Relaxed structures from a DFT study of an N vacancy near the interface of Si3N4 on the polar faces of Al0.25Ga0.75N

They can include metastable forms and reference structures, such as a clean host or a free molecule. Learned potentials proposed many of the starting structures, and made any amorphous part.

A periodic cell (Al20Ga55H21N145Si50, charge +1), relaxed in r2SCAN:
291
Lattice="11.4786 0 0 -0.4415 11.4701 0 -0.3003 -0.2072 23.7841" pbc="T T T"
H 7.274 10.312 0.022
N 10.195 1.206 0.473
N 0.04 6.636 0.538
N 9.172 4.413 0.682
N 6.988 1.984 0.783
N 3.829 2.719 0.835
N 0.748 3.529 0.834
N 6.088 5.031 0.772
N 2.124 8.902 0.837
N 10.561 9.684 0.819
N 4.301 11.085 0.776
N 1.634 0.421 0.941
N 3.1 5.81 0.944
N 8.302 7.373 0.922
N 5.242 8.046 0.911
N 7.466 10.425 1.006
Ga 8.739 2.502 1.241
Al 0.404 1.684 1.35
Ga 10.138 7.861 1.33
Al 9.248 10.971 1.311
Ga 6.535 0.281 1.421
Ga 3.356 0.898 1.436
Ga 5.686 3.192 1.397
Ga 10.95 4.877 1.399
Ga 7.833 5.575 1.449
Ga 1.79 7.053 1.371
Al 0.838 10.192 1.408
Ga 2.577 4.102 1.454
Al 4.761 6.273 1.45
Ga 6.985 8.635 1.544
Ga 3.9 9.334 1.492
N 9.227 10.938 3.231
N 0.357 1.757 3.267
N 8.789 2.517 3.252
N 10.963 4.848 3.312
N 10.101 7.843 3.292
N 0.86 10.078 3.321
N 6.526 0.206 3.37
N 3.489 0.956 3.382
N 5.66 3.322 3.357
N 2.574 4.058 3.403
N 7.824 5.548 3.373
N 4.823 6.33 3.374
N 1.734 7.114 3.37
N 3.896 9.322 3.42
N 6.948 8.614 3.454
Ga 1.683 0.446 3.913
Ga 10.098 1.243 3.935
Ga 6.996 2.014 3.924
Ga 9.201 4.287 3.949
Al 3.039 5.83 3.92
Ga 10.547 9.65 3.925
Ga 3.9 2.755 3.982
Ga 0.804 3.519 3.961
Al 6.085 5.057 3.973
Ga -0.034 6.611 3.989
Ga 8.332 7.344 3.976
Al 5.215 8.08 4.012
Al 2.136 8.857 3.992
Ga 7.455 10.435 3.965
Ga 4.342 11.144 4.029
N 2.996 5.843 5.849
N 1.693 0.458 5.89
N 10.099 1.225 5.891
N 6.987 1.955 5.898
N 3.892 2.749 5.928
N 0.775 3.543 5.919
N 9.252 4.299 5.905
N 6.106 5.042 5.863
N -0.032 6.559 5.945
N 8.336 7.358 5.919
N 5.192 8.129 5.896
N 2.164 8.851 5.898
N 10.537 9.648 5.883
N 7.422 10.453 5.923
N 4.368 11.128 5.984
Al 6.546 0.211 6.524
Ga 0.387 1.736 6.55
Ga 8.76 2.493 6.501
Ga 5.667 3.253 6.523
Ga 2.569 4.05 6.518
Al 10.985 4.801 6.516
Ga 7.873 5.555 6.495
Ga 4.769 6.319 6.509
Al 1.721 7.095 6.489
Ga 10.114 7.872 6.53
Ga 6.977 8.642 6.501
Al 3.892 9.366 6.52
Ga 0.833 10.144 6.543
Ga 9.213 10.914 6.532
Ga 3.453 0.962 6.557
N 6.537 0.211 8.433
N 8.758 2.491 8.448
N 10.998 4.788 8.418
N 7.826 5.549 8.444
N 1.725 7.094 8.385
N 3.922 9.326 8.415
N 3.424 0.996 8.525
N 0.422 1.696 8.527
N 5.629 3.273 8.485
N 2.613 4.004 8.486
N 4.821 6.313 8.474
N 10.105 7.907 8.486
N 6.947 8.62 8.459
N 0.85 10.188 8.524
N 9.216 10.909 8.49
Ga 9.208 4.295 9.002
Al 6.091 5.022 9.027
Ga -0.035 6.598 9.021
Ga 8.316 7.356 9.009
Al 5.217 8.085 9.019
Ga 10.095 1.229 9.097
Ga 6.98 1.993 9.083
Al 3.897 2.75 9.098
Ga 0.846 3.51 9.126
Ga 3.018 5.811 9.09
Ga 2.156 8.854 9.113
Ga 7.432 10.413 9.069
Ga 4.31 11.131 9.061
Al 1.722 0.451 9.165
Ga 10.566 9.695 9.178
N 9.207 4.288 10.933
N 6.102 4.984 10.924
N 5.209 8.078 10.916
N 10.079 1.282 11.043
N 3.898 2.758 11.003
N 2.96 5.841 11.045
N -0.02 6.641 10.959
N 8.341 7.366 10.954
N 7.44 10.413 11.04
N 4.269 11.043 11.008
N 1.694 0.45 11.096
N 7.041 1.974 11.062
N 0.818 3.491 11.134
N 2.184 8.799 11.089
N 10.568 9.753 11.217
Ga 10.973 4.857 11.518
Ga 7.845 5.551 11.477
Ga 6.964 8.616 11.509
Ga 6.467 0.164 11.589
Al 8.795 2.554 11.562
Ga 5.662 3.212 11.63
Ga 4.777 6.265 11.559
Ga 10.121 7.914 11.567
Al 3.93 9.266 11.609
Ga 3.481 0.963 11.712
Al 0.357 1.7 11.654
Al 1.669 7.069 11.688
Ga 2.602 4.051 11.783
Ga 9.141 11.025 11.755
Ga 0.962 10.121 11.872
H 0.234 1.496 13.232
H 3.747 1.116 13.29
N 6.114 -0.015 13.425
N 8.979 2.913 13.367
N 8.036 5.674 13.43
N 6.982 8.266 13.444
N 10.777 5.215 13.451
N 5.021 6.099 13.459
N 9.932 7.824 13.522
N 1.36 7.168 13.566
N 4.079 8.679 13.567
N 5.573 3.134 13.731
N 2.94 4.287 13.658
Si 8.346 7.304 13.669
N 9.051 -0.015 13.795
N 1.599 9.832 13.819
H 6.543 3.391 13.947
Si 9.162 4.522 13.913
H -0.024 4.553 13.876
H 4.274 9.618 13.957
Si -0.242 6.848 14.136
Si 5.491 7.597 14.069
Si 4.543 4.647 14.216
H 0.438 2.648 14.292
Si 2.395 8.341 14.326
H 9.348 10.96 14.348
Si 5.619 1.329 14.447
Si 6.988 11.185 14.479
Si 8.865 1.706 14.561
N 0.537 3.397 14.993
N 7.281 1.381 15.131
Si 2.157 3.91 15.122
Si 0.917 10.599 15.116
N 1.537 0.8 15.383
N 10.691 10.631 15.546
N 9.181 4.303 15.581
N 3.361 2.748 15.707
N 4.684 0.461 15.771
N 10.105 1.825 15.774
N 5.801 7.641 15.772
N 6.674 10.164 15.788
N 4.68 4.857 15.942
N 10.998 6.842 15.869
Si 10.606 3.453 16.025
N 2.873 8.036 15.997
Si -0.088 0.799 16.146
Si 3.035 1.182 16.147
H 9.027 5.097 16.19
N 1.905 5.282 16.24
Si 7.174 8.586 16.315
N 1.317 9.999 16.749
Si 4.521 3.367 16.845
Si 9.692 7.674 16.762
Si 4.446 7.922 16.758
Si 5.311 10.858 16.779
H 6.417 2.096 16.926
Si 3.407 5.42 17.05
Si 0.447 5.783 17.003
Si -0.328 10.199 17.172
N 4.293 9.566 17.381
N 11.035 4.24 17.454
Si 2.552 9.149 17.455
N 5.684 2.385 17.579
H 6.762 6.049 17.72
N 2.605 1.36 17.791
N 10.296 8.942 17.812
N -0.124 0.318 17.871
N 9.329 6.47 17.919
N 6.863 0.133 18.029
N 3.462 4.025 18.046
N 4.064 6.708 17.952
N 7.103 8.775 18.029
H 2.076 0.612 18.213
N 0.573 6.775 18.43
H 8.743 2.136 18.501
Si 7.886 5.993 18.668
Si 2.655 2.746 18.793
Si 7.378 10.378 18.753
Si 10.043 3.897 18.906
Si 5.908 1.288 19.006
N 9.645 2.214 18.964
N 8.338 4.432 19.193
Si 10.531 6.537 19.206
N 2.114 8.854 19.186
Si 10.369 0.699 19.282
N 8.977 10.694 19.374
Si 10.098 9.318 19.52
Si 6.498 8.134 19.597
Si 4.265 6.286 19.679
N 4.97 -0.049 19.801
N 1.272 3.037 19.812
Si 1.584 7.279 19.79
N 10.906 5.002 19.916
N 3.791 2.322 19.984
N 5.413 4.911 20.018
N 2.544 5.871 20.108
N 7.481 6.862 20.124
N 4.886 7.935 20.127
N 6.386 2.482 20.23
N 9.876 7.785 20.166
N 6.633 9.768 20.178
Si 7.101 4.045 20.303
N 2.136 0.328 20.36
Si 1.719 10.072 20.434
Si 1.104 4.666 20.458
N -0.029 9.896 20.459
Si 3.768 0.757 20.649
Si 4.881 3.382 20.616
Si 4.773 9.751 20.661
Si 1.122 1.607 20.908
N 10.984 0.945 20.999
H -0.38 10.718 20.971
Si 8.685 7.381 21.336
N 0.692 7.379 21.41
H 0.156 8.247 21.378
N 3.134 9.889 21.529
Si 7.253 10.11 21.781
N 8.359 0.297 22.016
N 7.343 4.324 22.038
N 0.76 4.838 22.171
N 9.539 6.039 22.219
N 8.201 8.761 22.178
N 4.067 0.953 22.328
N 4.502 3.659 22.272
N 5.523 10.161 22.262
H 7.557 0.842 22.357
Si 9.801 1.265 22.378
N 1.665 2.309 22.391
N 10.102 3.044 22.375
H 5.472 6.149 22.398
Si -0.17 6.252 22.501
Si 8.952 4.411 22.692
Si 5.76 4.758 22.803
Si 4.043 10.84 22.813
Si 3.418 2.422 22.899
Si 0.365 3.36 22.894
H 1.9 8.675 23.6
H 10.208 9.454 23.578
H 7.941 7.32 23.695
H 4.973 7.896 23.674

A periodic cell (Al20Ga55H21N145Si50, charge +1), relaxed in r2SCAN:
291
Lattice="11.4786 0 0 -0.4415 11.4701 0 -0.3003 -0.2072 23.7841" pbc="T T T"
H 7.298 10.306 0.009
N 10.199 1.199 0.472
N 0.045 6.629 0.531
N 9.174 4.407 0.677
N 6.993 1.979 0.771
N 3.84 2.711 0.825
N 0.755 3.517 0.837
N 6.092 5.025 0.761
N 2.125 8.897 0.838
N 10.564 9.68 0.818
N 4.314 11.071 0.761
N 1.638 0.416 0.933
N 3.103 5.803 0.93
N 8.305 7.369 0.918
N 5.245 8.04 0.906
N 7.472 10.42 0.997
Ga 8.739 2.496 1.249
Ga 10.139 7.86 1.335
Al 9.25 10.966 1.316
Ga 6.543 0.276 1.419
Ga 3.362 0.889 1.43
Al 0.407 1.675 1.359
Ga 5.693 3.186 1.398
Ga 10.952 4.863 1.402
Ga 7.834 5.572 1.448
Al 4.762 6.268 1.448
Ga 1.796 7.047 1.377
Al 0.84 10.189 1.413
Ga 2.586 4.096 1.455
Ga 6.986 8.633 1.544
Ga 3.903 9.328 1.494
N 9.223 10.941 3.231
N 0.354 1.757 3.271
N 8.786 2.519 3.252
N 10.96 4.848 3.31
N 10.098 7.845 3.29
N 0.855 10.08 3.321
N 6.524 0.209 3.365
N 3.486 0.957 3.376
N 5.658 3.323 3.353
N 2.571 4.059 3.401
N 7.82 5.55 3.368
N 4.817 6.331 3.369
N 1.729 7.114 3.368
N 6.942 8.616 3.45
N 3.891 9.323 3.417
Ga 1.679 0.448 3.922
Ga 10.093 1.245 3.945
Ga 6.992 2.016 3.933
Al 3.034 5.832 3.929
Ga 10.542 9.653 3.932
Ga 3.897 2.756 3.985
Ga 0.799 3.521 3.969
Ga 9.196 4.29 3.955
Al 6.081 5.06 3.974
Ga -0.039 6.612 3.994
Ga 8.326 7.346 3.978
Al 5.209 8.081 4.013
Al 2.129 8.86 3.996
Ga 7.45 10.437 3.971
Ga 4.339 11.147 4.03
N 1.68 0.467 5.894
N 10.085 1.236 5.897
N 6.977 1.965 5.902
N 3.882 2.758 5.928
N 0.76 3.553 5.924
N 9.241 4.309 5.905
N 6.095 5.05 5.86
N 2.982 5.852 5.853
N -0.045 6.566 5.945
N 8.325 7.367 5.914
N 5.179 8.136 5.893
N 2.148 8.859 5.899
N 10.524 9.658 5.884
N 7.412 10.462 5.923
N 4.357 11.137 5.981
Al 6.535 0.221 6.528
Ga 8.75 2.509 6.516
Ga 5.657 3.266 6.533
Ga 2.555 4.058 6.524
Al 10.968 4.813 6.532
Ga 7.861 5.566 6.502
Ga 4.76 6.326 6.517
Al 1.703 7.103 6.499
Ga 10.099 7.881 6.537
Ga 6.965 8.648 6.505
Al 3.878 9.373 6.519
Ga 9.201 10.924 6.546
Ga 3.44 0.971 6.56
Ga 0.372 1.747 6.562
Ga 0.817 10.153 6.555
N 6.519 0.226 8.432
N 10.969 4.809 8.435
N 7.808 5.568 8.44
N 1.695 7.108 8.392
N 3.899 9.34 8.409
N 3.402 1.012 8.524
N 0.4 1.715 8.538
N 8.742 2.519 8.46
N 5.614 3.295 8.492
N 2.59 4.017 8.486
N 4.804 6.324 8.477
N 10.083 7.925 8.482
N 6.928 8.632 8.452
N 0.823 10.205 8.534
N 9.2 10.928 8.5
Ga 9.175 4.328 9.043
Al 6.088 5.045 9.049
Ga 8.299 7.37 9.03
Al 5.198 8.101 9.02
Ga 10.069 1.251 9.114
Ga 6.965 2.009 9.088
Al 3.879 2.768 9.096
Ga 0.819 3.533 9.137
Ga 2.994 5.826 9.087
Ga -0.07 6.624 9.052
Ga 2.132 8.87 9.113
Ga 7.412 10.419 9.072
Ga 4.289 11.145 9.053
Al 1.699 0.468 9.174
Ga 10.537 9.698 9.203
N 6.103 5.017 10.944
N 8.319 7.396 10.947
N 5.175 8.1 10.906
N 3.879 2.777 10.998
N 9.159 4.339 10.976
N 2.924 5.857 11.037
N -0.07 6.676 10.987
N 7.414 10.424 11.031
N 4.237 11.062 10.995
N 1.669 0.475 11.113
N 10.046 1.32 11.063
N 7.021 1.991 11.061
N 0.787 3.519 11.143
N 2.148 8.823 11.085
N 10.529 9.763 11.241
Ga 10.933 4.889 11.537
Ga 4.747 6.284 11.537
Ga 6.947 8.616 11.539
Ga 6.447 0.174 11.565
Al 8.759 2.602 11.59
Ga 5.651 3.24 11.617
Ga 7.819 5.646 11.609
Al 3.898 9.282 11.596
Ga 3.469 0.984 11.697
Al 0.327 1.73 11.66
Al 1.633 7.091 11.68
Ga 10.041 7.929 11.68
Ga 9.106 11.046 11.749
Ga 2.58 4.071 11.772
Ga 0.917 10.134 11.87
H 0.197 1.542 13.241
H 3.812 1.151 13.297
N 6.075 -0.029 13.39
N 8.901 2.978 13.409
N 4.96 6.113 13.433
N 6.904 8.309 13.418
N 10.744 5.24 13.475
N 2.951 4.253 13.648
N 8.012 5.801 13.551
N 1.342 7.177 13.556
N 9.901 7.862 13.637
N 4.007 8.7 13.551
N 5.568 3.137 13.692
N 9.008 0.007 13.785
N 1.538 9.847 13.825
H 6.543 3.366 13.918
H -0.053 4.579 13.881
H 4.226 9.634 13.941
Si 9.101 4.599 13.962
Si 5.427 7.624 14.017
Si -0.258 6.865 14.136
Si 8.27 7.456 14.096
Si 4.563 4.641 14.184
H 0.412 2.685 14.254
Si 2.349 8.36 14.319
H 9.3 10.984 14.336
Si 5.542 1.307 14.392
Si 6.936 11.17 14.452
Si 8.794 1.719 14.55
N 0.541 3.397 14.993
N 7.216 1.367 15.109
Si 2.192 3.841 15.098
Si 0.874 10.63 15.114
N 1.508 0.833 15.368
N 9.208 4.374 15.636
N 10.661 10.668 15.595
N 3.395 2.696 15.688
N 5.672 7.634 15.722
N 6.613 10.141 15.748
N 4.652 0.41 15.753
N 10.054 1.844 15.755
N 4.753 4.795 15.917
N -0.266 6.747 15.897
Si 10.591 3.448 16.002
N 2.793 8.062 16.015
Si -0.116 0.851 16.127
Si 3.031 1.141 16.136
H 9.13 5.202 16.214
Si 7.122 8.513 16.154
N 2.012 5.186 16.255
Si 4.381 7.925 16.733
Si 4.581 3.299 16.806
N 1.323 10.083 16.761
Si 5.304 10.829 16.752
H 6.449 2.005 16.873
Si 3.518 5.352 17.035
Si 0.558 5.571 16.995
Si 10.569 7.513 17.25
Si -0.305 10.314 17.215
Si 2.538 9.19 17.438
N 4.273 9.557 17.399
N 5.74 2.325 17.543
N -0.386 4.136 17.469
H 6.865 6.051 17.626
N 2.631 1.332 17.785
N -0.125 0.411 17.888
N 4.082 6.682 17.922
N 7.154 8.728 17.93
N 10.446 9.031 17.937
N 6.892 0.092 18.003
N 3.556 3.97 18.036
N 9.461 6.478 17.997
H 2.099 0.597 18.222
N 0.46 6.782 18.365
H 8.672 2.136 18.606
Si 7.955 6.027 18.613
Si 7.42 10.326 18.684
Si 2.714 2.715 18.779
Si 10.051 3.858 18.902
Si 5.957 1.26 18.981
N 9.601 2.204 19.01
N 8.378 4.463 19.177
N 2.061 8.849 19.176
Si 10.363 0.71 19.305
Si 10.517 6.436 19.403
N 9.005 10.681 19.387
Si 6.517 8.118 19.512
Si 4.289 6.279 19.636
Si 10.145 9.346 19.634
N 5.007 -0.067 19.789
N 1.337 3.013 19.809
Si 1.581 7.283 19.781
N 10.972 4.907 19.938
N 3.836 2.293 19.977
N 5.425 4.908 20.002
N 2.514 5.849 20.021
N 7.506 6.862 20.077
N 4.904 7.923 20.08
N 6.668 9.735 20.124
N 6.429 2.49 20.192
N 9.901 7.79 20.232
N 2.164 0.31 20.349
Si 7.122 4.068 20.276
Si 1.168 4.617 20.483
Si 1.737 10.063 20.468
Si 3.802 0.735 20.637
Si 4.918 3.364 20.599
Si 4.807 9.736 20.626
N -0.003 9.885 20.619
Si 1.152 1.59 20.903
N 11.006 0.945 21.002
H -0.332 10.726 21.111
Si 8.666 7.373 21.346
N 0.699 7.331 21.377
H 0.195 8.221 21.389
N 3.163 9.863 21.515
Si 7.265 10.098 21.743
N 8.378 0.282 22.001
N 7.354 4.33 22.018
N 0.796 4.818 22.185
N 9.554 6.013 22.195
N 8.189 8.748 22.182
N 5.549 10.15 22.224
N 4.089 0.933 22.317
N 4.523 3.642 22.253
H 7.577 0.817 22.36
Si 9.813 1.257 22.387
N 1.683 2.292 22.387
N 10.116 3.035 22.377
H 5.474 6.138 22.383
Si -0.156 6.221 22.515
Si 8.958 4.391 22.692
Si 5.769 4.75 22.795
Si 4.071 10.821 22.799
Si 3.441 2.405 22.89
Si 0.381 3.337 22.901
H 1.904 8.676 23.602
H 10.216 9.453 23.578
H 7.937 7.322 23.693
H 4.976 7.889 23.669

A periodic cell (Al20Ga55H21N145Si50, charge +1), relaxed in r2SCAN:
291
Lattice="11.4786 0 0 -0.4415 11.4701 0 -0.3003 -0.2072 23.7841" pbc="T T T"
H 7.268 10.32 0.01
N 10.199 1.204 0.47
N 0.035 6.62 0.559
N 9.174 4.41 0.679
N 6.991 1.98 0.773
N 3.839 2.715 0.827
N 0.751 3.522 0.835
N 6.09 5.03 0.771
N 2.123 8.895 0.842
N 10.563 9.68 0.818
N 4.304 11.076 0.761
N 1.637 0.416 0.933
N 3.099 5.806 0.929
N 8.305 7.373 0.91
N 5.243 8.042 0.907
N 7.469 10.422 0.994
Ga 8.739 2.498 1.247
Ga 10.136 7.862 1.344
Al 9.25 10.969 1.312
Ga 6.537 0.278 1.421
Ga 3.36 0.893 1.432
Al 0.408 1.677 1.355
Ga 5.692 3.188 1.401
Ga 10.949 4.863 1.413
Ga 7.836 5.576 1.45
Ga 1.794 7.048 1.385
Al 0.84 10.189 1.413
Ga 2.585 4.098 1.456
Al 4.759 6.271 1.451
Ga 6.986 8.632 1.54
Ga 3.901 9.331 1.494
N 9.228 10.939 3.228
N 0.361 1.755 3.268
N 8.791 2.517 3.251
N 10.965 4.845 3.318
N 10.102 7.844 3.296
N 0.862 10.078 3.322
N 6.528 0.207 3.366
N 3.493 0.955 3.378
N 5.665 3.322 3.356
N 2.578 4.059 3.402
N 7.826 5.55 3.369
N 4.822 6.33 3.371
N 1.737 7.112 3.376
N 6.949 8.614 3.446
N 3.898 9.322 3.418
Ga 1.687 0.446 3.92
Ga 10.099 1.243 3.941
Ga 6.998 2.013 3.933
Al 3.043 5.83 3.934
Ga 10.548 9.653 3.933
Ga 3.905 2.754 3.986
Ga 0.808 3.518 3.968
Ga 9.201 4.288 3.956
Al 6.087 5.06 3.975
Ga -0.032 6.611 3.997
Ga 8.331 7.346 3.981
Al 5.216 8.08 4.014
Al 2.139 8.859 3.999
Ga 7.456 10.435 3.969
Ga 4.345 11.144 4.034
N 1.697 0.461 5.891
N 10.1 1.229 5.893
N 6.989 1.959 5.903
N 3.898 2.752 5.929
N 0.777 3.547 5.922
N 9.253 4.305 5.905
N 6.107 5.048 5.861
N 3.001 5.848 5.857
N -0.03 6.563 5.947
N 8.336 7.365 5.916
N 5.194 8.133 5.894
N 2.167 8.855 5.902
N 10.539 9.654 5.885
N 7.424 10.456 5.921
N 4.372 11.13 5.987
Al 6.551 0.213 6.533
Ga 8.764 2.502 6.51
Ga 5.672 3.263 6.531
Ga 2.573 4.053 6.523
Al 10.985 4.806 6.524
Ga 7.874 5.564 6.501
Ga 4.778 6.327 6.526
Al 1.722 7.1 6.498
Ga 10.112 7.877 6.537
Ga 6.977 8.645 6.51
Al 3.897 9.365 6.53
Ga 9.212 10.918 6.543
Ga 3.456 0.965 6.561
Ga 0.389 1.739 6.555
Ga 0.835 10.147 6.552
N 6.542 0.214 8.44
N 10.995 4.797 8.422
N 7.828 5.564 8.438
N 1.727 7.102 8.391
N 3.929 9.327 8.425
N 3.427 1.003 8.525
N 0.426 1.702 8.527
N 8.762 2.508 8.453
N 5.636 3.29 8.491
N 2.616 4.011 8.484
N 4.833 6.326 8.489
N 10.102 7.915 8.483
N 6.946 8.627 8.457
N 0.851 10.194 8.53
N 9.214 10.917 8.497
Ga 9.199 4.32 9.022
Ga -0.041 6.611 9.03
Ga 8.312 7.367 9.031
Ga 10.095 1.241 9.1
Ga 6.985 2.001 9.083
Al 3.904 2.759 9.095
Ga 0.846 3.52 9.124
Al 6.11 5.039 9.052
Ga 3.026 5.819 9.088
Al 5.231 8.098 9.056
Ga 2.16 8.862 9.121
Ga 7.433 10.403 9.091
Ga 4.311 11.135 9.062
Al 1.725 0.457 9.169
Ga 10.562 9.696 9.191
N 9.191 4.326 10.948
N 6.131 5.01 10.948
N 8.337 7.391 10.95
N 10.081 1.307 11.041
N 3.91 2.766 10.996
N 2.971 5.846 11.036
N -0.025 6.656 10.96
N 5.227 8.1 10.961
N 4.263 11.05 11.005
N 1.7 0.459 11.107
N 7.045 1.983 11.056
N 0.821 3.5 11.127
N 2.186 8.811 11.098
N 7.44 10.403 11.057
N 10.56 9.761 11.217
Ga 10.967 4.869 11.505
Ga 6.471 0.167 11.564
Al 0.359 1.713 11.648
Al 8.792 2.585 11.557
Ga 5.678 3.236 11.618
Ga 7.859 5.628 11.588
Ga 4.786 6.279 11.567
Ga 10.086 7.916 11.616
Ga 6.998 8.601 11.632
Al 3.932 9.276 11.633
Ga 3.493 0.976 11.698
Al 1.673 7.07 11.665
Ga 9.139 11.044 11.745
Ga 2.609 4.059 11.762
Ga 0.939 10.121 11.869
H 0.25 1.5 13.23
H 3.822 1.152 13.295
N 6.093 -0.024 13.392
N 8.957 2.954 13.359
N 10.79 5.198 13.437
N 8.073 5.767 13.522
N 5.011 6.104 13.462
N 1.396 7.121 13.54
N 9.98 7.835 13.532
N 2.959 4.252 13.636
N 7.001 8.278 13.563
N 4.038 8.677 13.623
N 9.037 0.034 13.741
N 5.576 3.147 13.709
H -0.011 4.533 13.84
N 1.526 9.796 13.837
H 6.546 3.392 13.939
Si 9.152 4.558 13.923
H 4.238 9.614 14.011
Si -0.215 6.829 14.086
Si 8.411 7.381 14.09
Si 5.488 7.59 14.106
H 0.422 2.622 14.244
Si 4.555 4.645 14.2
Si 2.344 8.33 14.311
H 9.331 11.014 14.318
Si 5.582 1.337 14.381
Si 6.988 11.206 14.417
Si 8.834 1.733 14.53
N 0.549 3.338 14.979
N 7.248 1.402 15.084
Si 2.171 3.857 15.08
Si 0.818 10.491 15.159
N 1.543 0.677 15.444
N 10.571 10.683 15.474
N 9.199 4.302 15.589
N 10.079 1.828 15.747
N 3.342 2.707 15.7
N 4.673 0.483 15.751
N -0.397 6.785 15.827
N 5.573 7.588 15.813
N 6.698 10.283 15.773
N 4.691 4.815 15.939
Si 10.607 3.431 15.994
Si -0.103 0.814 16.109
N 2.648 8.005 16.069
Si 3.031 1.142 16.152
H 9.03 5.082 16.21
N 1.943 5.222 16.185
Si 9.628 7.56 16.565
Si 6.381 8.862 16.595
Si 5.377 11.039 16.74
Si 4.511 3.329 16.828
Si 4.183 7.999 16.806
N 1.02 9.77 16.78
H 6.446 2.142 16.931
Si 0.473 5.69 16.888
Si 3.421 5.379 17.027
Si -0.598 10.203 17.101
N 4.8 9.509 17.275
N 11.086 4.206 17.423
Si 1.613 8.403 17.52
N 5.688 2.377 17.578
H 6.805 6.039 17.707
N 10.107 8.901 17.741
N -0.21 0.32 17.828
N 2.606 1.33 17.799
N 9.386 6.422 17.848
N 6.948 0.202 18.045
N 3.458 4 18.04
N 3.93 6.709 17.96
N 7.256 8.743 18.044
H 2.11 0.56 18.223
N 0.71 6.922 18.234
H 8.758 2.206 18.597
Si 7.942 6.007 18.642
Si 7.419 10.392 18.748
Si 2.655 2.723 18.791
Si 10.103 3.942 18.892
Si 5.953 1.306 19.012
N 9.69 2.264 19.001
Si 10.601 6.629 19.067
N 8.398 4.462 19.223
N 2.033 8.767 19.239
Si 10.374 0.723 19.282
N 8.992 10.712 19.395
Si 10.08 9.319 19.475
Si 6.538 8.138 19.588
Si 4.28 6.288 19.654
N 4.995 -0.036 19.777
N 1.27 3.031 19.815
N -0.427 5.128 19.784
N 3.795 2.329 19.99
N 5.421 4.925 19.994
Si 1.644 7.274 20.038
N 7.53 6.868 20.105
N 9.945 7.773 20.127
N 4.912 7.93 20.089
N 6.407 2.511 20.223
N 2.558 5.845 20.188
N 6.644 9.777 20.161
Si 7.127 4.074 20.301
N 2.145 0.333 20.352
N -0.04 9.905 20.424
Si 1.704 10.083 20.408
Si 1.137 4.656 20.469
Si 3.784 0.755 20.634
Si 4.894 3.394 20.602
Si 4.796 9.764 20.626
Si 1.13 1.603 20.916
H -0.4 10.733 20.922
N 10.997 0.941 21.006
Si 8.738 7.371 21.302
N 0.705 7.405 21.532
H 0.173 8.276 21.456
N 3.143 9.885 21.481
Si 7.275 10.104 21.766
N 8.366 0.293 22.014
N 7.347 4.341 22.037
N 8.25 8.762 22.129
N 0.74 4.827 22.164
N 9.56 6.023 22.196
N 5.533 10.145 22.242
N 4.079 0.943 22.314
N 4.517 3.658 22.262
H 7.567 0.827 22.378
Si 9.808 1.259 22.382
N 1.677 2.31 22.39
N 10.105 3.042 22.366
H 5.469 6.146 22.393
Si -0.18 6.23 22.549
Si 8.955 4.404 22.693
Si 5.764 4.759 22.808
Si 4.054 10.828 22.797
Si 3.435 2.417 22.892
Si 0.368 3.348 22.899
H 1.894 8.664 23.605
H 10.207 9.449 23.578
H 7.95 7.312 23.682
H 4.971 7.891 23.67
